Relaxed point defects in CsGaGe4Se10 (I-4)

Each is one defect in a periodic cell, named by the atoms that it adds and removes. Nearby atoms may have rearranged, and its site needn't be the most stable one. Unless it was free, the lattice is the bulk crystal's, which may come from another functional.

Ge in place of one Cs atom (Cs2Ga3Ge13Se30, charge +2, atomic moments summing to 0.6 μB), loosely relaxed in r2SCAN+rVV10:
48
Lattice="4.3862 4.3862 7.5909 -8.7724 8.7724 0 -13.1586 -4.3862 7.5909" pbc="T T T"
Cs -4.534 4.42 0.093
Ge -10.603 8.108 1.192
Se -12.396 7.183 2.387
Se -5.646 1.948 2.727
Se -8.952 8.785 2.771
Ga -4.418 0.177 3.804
Ga -4.465 8.75 3.809
Se -4.108 4.328 4.807
Se -12.889 4.677 4.787
Se -11.197 1.317 4.929
Se -6.247 7.618 4.987
Se -6.178 -0.896 5.093
Se -2.551 0.902 5.138
Ge -12.311 2.926 6.221
Ge -5.116 5.975 6.173
Ge -13.875 6.203 6.298
Ge -3.519 2.65 6.379
Se -6.97 4.754 7.194
Ge -9.283 6.022 7.372
Se -15.724 5.376 7.525
Se 1.683 5.509 7.485
Se -5.56 10.603 7.529
Cs -8.843 -0.081 7.648
Se -19.445 3.434 7.597
Se -12.267 -1.704 7.683
Se -5.206 1.583 7.691
Se -13.873 1.918 7.68
Se -1.704 3.397 7.728
Se -3.646 6.984 7.711
Se -10.502 3.659 7.756
Se -12.198 7.131 7.768
Ge -14.809 3.717 8.934
Ge -20.368 5.158 8.922
Ge -2.743 5.152 8.938
Ge -5.976 3.412 8.963
Ge -11.658 5.292 9.156
Se -9.626 6.247 9.978
Se -16.484 2.636 10.134
Se -18.726 6.154 10.246
Se -7.714 2.564 10.25
Se -4.432 4.379 10.425
Se -13.273 4.501 10.602
Ga -8.578 4.45 11.441
Se -8.822 0.089 12.375
Se -10.453 3.586 12.643
Se -15.891 5.449 12.667
Ge -9.546 1.78 13.855
Ge -16.94 7.154 13.886

Ge in place of one Ga atom (Cs3Ga2Ge13Se30, charge -1), relaxed in r2SCAN+rVV10:
48
Lattice="4.3862 4.3862 7.5909 -8.7724 8.7724 0 -13.1586 -4.3862 7.5909" pbc="T T T"
Cs -4.442 4.278 0.221
Ge -10.419 8.109 1.47
Se -12.127 7.21 2.745
Se -8.678 8.849 2.885
Se -5.537 1.872 3.01
Ga -4.365 8.817 3.85
Ge -4.347 0.095 4.424
Se -6.55 -1.614 4.562
Se -13.441 4.054 4.654
Se -2.099 1.67 4.836
Se -11.536 0.838 4.902
Se -4.124 4.702 4.95
Se -6.131 7.87 5.177
Ge -14.152 5.84 6.027
Ge -12.581 2.494 6.172
Ge -3.299 2.96 6.311
Ge -5.055 6.231 6.458
Cs -8.637 -0.093 7.211
Se -12.293 6.877 7.183
Se -5.114 1.819 7.436
Se -10.672 3.268 7.357
Se -15.899 5.188 7.495
Se -12.111 -1.758 7.575
Se -19.292 3.4 7.648
Se -6.961 5.371 7.579
Se -14.197 1.62 7.689
Se 1.842 5.428 7.654
Cs -8.841 9.013 7.666
Se -1.612 3.695 7.799
Se -5.357 10.596 7.771
Se -3.505 7.168 7.998
Ge -11.572 5.088 8.589
Ge -6.004 3.569 8.789
Ge -14.879 3.575 8.868
Ge -20.209 5.177 8.931
Ge -2.707 5.256 9.204
Se -7.733 2.463 9.931
Se -9.843 6.027 9.852
Se -13.176 4.496 10.219
Se -18.513 6.216 10.154
Se -16.475 2.606 10.262
Se -4.474 4.288 10.449
Ga -8.879 4.216 11.149
Se -8.736 -0.033 12.451
Se -10.621 3.199 12.474
Se -15.734 5.441 12.696
Ge -9.495 1.687 13.871
Ge -16.791 7.088 13.979

Ga in place of one Ge atom (Cs6Ga7Ge23Se60, charge -1), relaxed in r2SCAN+rVV10:
96
Lattice="-13.1586 4.3862 -7.5909 -4.3862 13.1586 7.5909 4.3862 13.1586 -7.5909" pbc="T T T"
Se -8.755 17.511 -12.316
Se -4.372 13.163 -10.385
Se -11.372 9.883 -10.216
Se -6.133 16.494 -10.191
Se -11.352 18.644 -10.196
Ge -3.634 11.499 -8.886
Ge -5.118 14.847 -8.906
Cs -8.752 17.549 -7.697
Se -12.172 7.034 -7.553
Cs -8.855 8.7 -7.571
Se -5.381 10.548 -7.588
Se -10.533 12.189 -7.606
Se -1.765 12.173 -7.587
Se 1.793 14.105 -7.602
Se -6.986 14.154 -7.607
Se -12.174 15.785 -7.572
Se -3.385 15.77 -7.572
Se -5.358 19.333 -7.57
Se -10.546 20.945 -7.589
Se -6.986 22.952 -7.579
Se -12.18 24.554 -7.579
Ge -6.062 12.414 -6.288
Ge -11.486 13.913 -6.286
Ge -2.713 13.907 -6.269
Ge -6.054 21.199 -6.283
Ge -11.497 22.685 -6.285
Ga -11.464 5.139 -6.246
Ge 2.781 12.42 -6.227
Se 1.01 11.388 -5.068
Se -9.747 6.212 -5.01
Se -7.724 11.382 -5.017
Se -9.829 14.955 -5.013
Se -1.082 14.955 -4.975
Se -7.72 20.162 -5.019
Se -9.838 23.724 -5.014
Se -4.389 13.141 -4.793
Se -13.161 13.179 -4.796
Se -13.154 21.931 -4.784
Se -4.386 21.952 -4.793
Ga -8.748 4.453 -3.822
Ga -8.77 13.171 -3.795
Ga 0.028 13.162 -3.808
Ga -8.774 21.944 -3.794
Ga -0.002 21.941 -3.781
Se -8.807 8.771 -2.789
Se 0.015 8.794 -2.796
Se 0.013 17.546 -2.791
Se -8.743 17.556 -2.806
Se -1.792 3.279 -2.597
Se -10.548 12.113 -2.571
Se -1.765 12.142 -2.551
Se -15.772 14.194 -2.569
Se -6.979 14.231 -2.586
Se -1.795 20.843 -2.602
Se -10.549 20.877 -2.573
Se -6.988 23 -2.574
Se -6.953 5.402 -2.496
Ge -0.695 1.684 -1.253
Ge -8.01 7.104 -1.313
Ge 0.754 7.118 -1.309
Ge -9.504 10.456 -1.298
Ge -0.747 10.457 -1.305
Ge -16.736 15.887 -1.255
Ge -8.012 15.886 -1.307
Ge 0.748 15.87 -1.3
Ge -9.513 19.212 -1.306
Ge -0.749 19.211 -1.306
Cs -4.33 4.341 0.006
Se -0.953 6.155 0.027
Se -6.156 7.811 -0.008
Se -2.613 9.759 -0.014
Se -7.79 11.414 0.036
Cs -13.188 13.247 0.007
Cs -4.385 13.161 0.044
Se -9.741 14.939 0.01
Se -0.987 14.934 0.021
Se -14.887 16.539 0.012
Se -6.139 16.572 -0.02
Se -11.381 18.531 -0.016
Se -2.616 18.53 -0.005
Se -7.765 20.163 -0.009
Cs -4.328 21.969 -0.007
Se -0.97 23.712 0.02
Ge -1.663 8.025 1.302
Ge -7.093 9.54 1.315
Ge -10.435 16.804 1.31
Ge -1.671 16.801 1.319
Ge -7.086 18.304 1.302
Se -3.34 7.004 2.558
Se -5.456 10.575 2.609
Se -12.05 15.77 2.625
Se -3.315 15.766 2.604
Se -5.414 19.329 2.56
Se -8.757 17.562 2.786
Ga -4.406 17.538 3.825
Se -4.378 13.149 4.835

One Cs vacancy (Cs5Ga6Ge24Se60, charge -1), relaxed in r2SCAN+rVV10:
95
Lattice="-13.1586 4.3862 -7.5909 -4.3862 13.1586 7.5909 4.3862 13.1586 -7.5909" pbc="T T T"
Se -8.77 17.541 -12.378
Ga -4.393 17.527 -11.363
Se -4.417 13.193 -10.361
Se -11.382 9.814 -10.172
Se -6.18 16.549 -10.117
Se -11.362 18.546 -10.108
Ge -3.644 11.513 -8.897
Ge -5.161 14.871 -8.866
Ge -12.376 20.229 -8.86
Se -12.097 15.78 -7.667
Se -5.446 19.311 -7.652
Se -12.171 6.99 -7.582
Cs -8.761 8.788 -7.58
Se -5.376 10.568 -7.581
Se -10.53 12.163 -7.616
Se -1.771 12.188 -7.603
Se 1.775 14.134 -7.606
Se -3.388 15.783 -7.57
Se -7.009 22.933 -7.617
Se -12.175 24.539 -7.584
Cs -8.776 26.307 -7.585
Se -7.005 14.223 -7.526
Se -10.535 20.884 -7.519
Ge -11.487 5.123 -6.278
Ge -6.057 12.447 -6.291
Ge 2.721 12.407 -6.277
Ge -11.448 13.938 -6.324
Ge -2.713 13.918 -6.274
Ge -6.095 21.163 -6.319
Ge -11.494 22.661 -6.292
Se -9.77 14.959 -5.074
Se -7.783 20.164 -5.065
Se -9.813 6.153 -5.026
Se -7.686 11.384 -4.996
Se 1.045 11.391 -5.017
Se -1.055 14.953 -4.999
Se -9.88 23.737 -4.988
Se -13.126 13.2 -4.825
Se -4.371 13.15 -4.786
Se -4.42 21.904 -4.818
Se -13.181 21.952 -4.79
Ga -8.788 13.175 -3.822
Ga 0.008 13.181 -3.766
Ga -0.008 21.914 -3.808
Ga -8.761 21.954 -3.818
Se -8.754 8.79 -2.802
Se -0.014 8.754 -2.804
Se 0.041 17.517 -2.771
Se -8.769 17.555 -2.815
Se -1.797 3.32 -2.578
Se -6.992 5.478 -2.597
Se -10.563 12.113 -2.589
Se -1.786 12.071 -2.602
Se -15.771 14.212 -2.592
Se -7 14.214 -2.577
Se -1.785 20.842 -2.595
Se -10.544 20.904 -2.57
Se -6.987 23.027 -2.591
Ge -0.747 1.666 -1.309
Ge -8.058 7.101 -1.297
Ge 0.758 7.101 -1.313
Ge -0.717 10.448 -1.308
Ge -9.529 10.452 -1.32
Ge -8.026 15.887 -1.322
Ge -9.519 19.222 -1.325
Ge -0.738 19.195 -1.312
Cs -4.396 4.4 0.002
Se -0.967 6.157 0.021
Se -6.176 7.783 -0.009
Se -2.595 9.759 -0.018
Se -7.798 11.386 0.017
Cs -4.384 13.144 -0.026
Se -9.75 14.936 0.006
Se -0.994 14.924 0.019
Se -14.93 16.558 -0.023
Se -6.158 16.564 -0.019
Se -11.383 18.537 -0.02
Se -2.618 18.519 -0.027
Se -7.791 20.163 0.009
Cs -4.389 21.94 -0.014
Se -0.981 23.696 0.014
Ge -1.646 8.035 1.305
Ge -7.126 9.51 1.307
Ge -10.444 16.8 1.297
Ge -1.673 16.794 1.306
Ge -7.103 18.295 1.299
Se -3.3 6.987 2.579
Se -5.464 10.545 2.582
Se -12.09 15.76 2.579
Se -3.344 15.762 2.569
Se -5.453 19.33 2.583
Se -8.775 17.551 2.789
Ga -4.399 17.539 3.795
Se -4.388 13.154 4.791
Ge -3.64 11.481 6.28
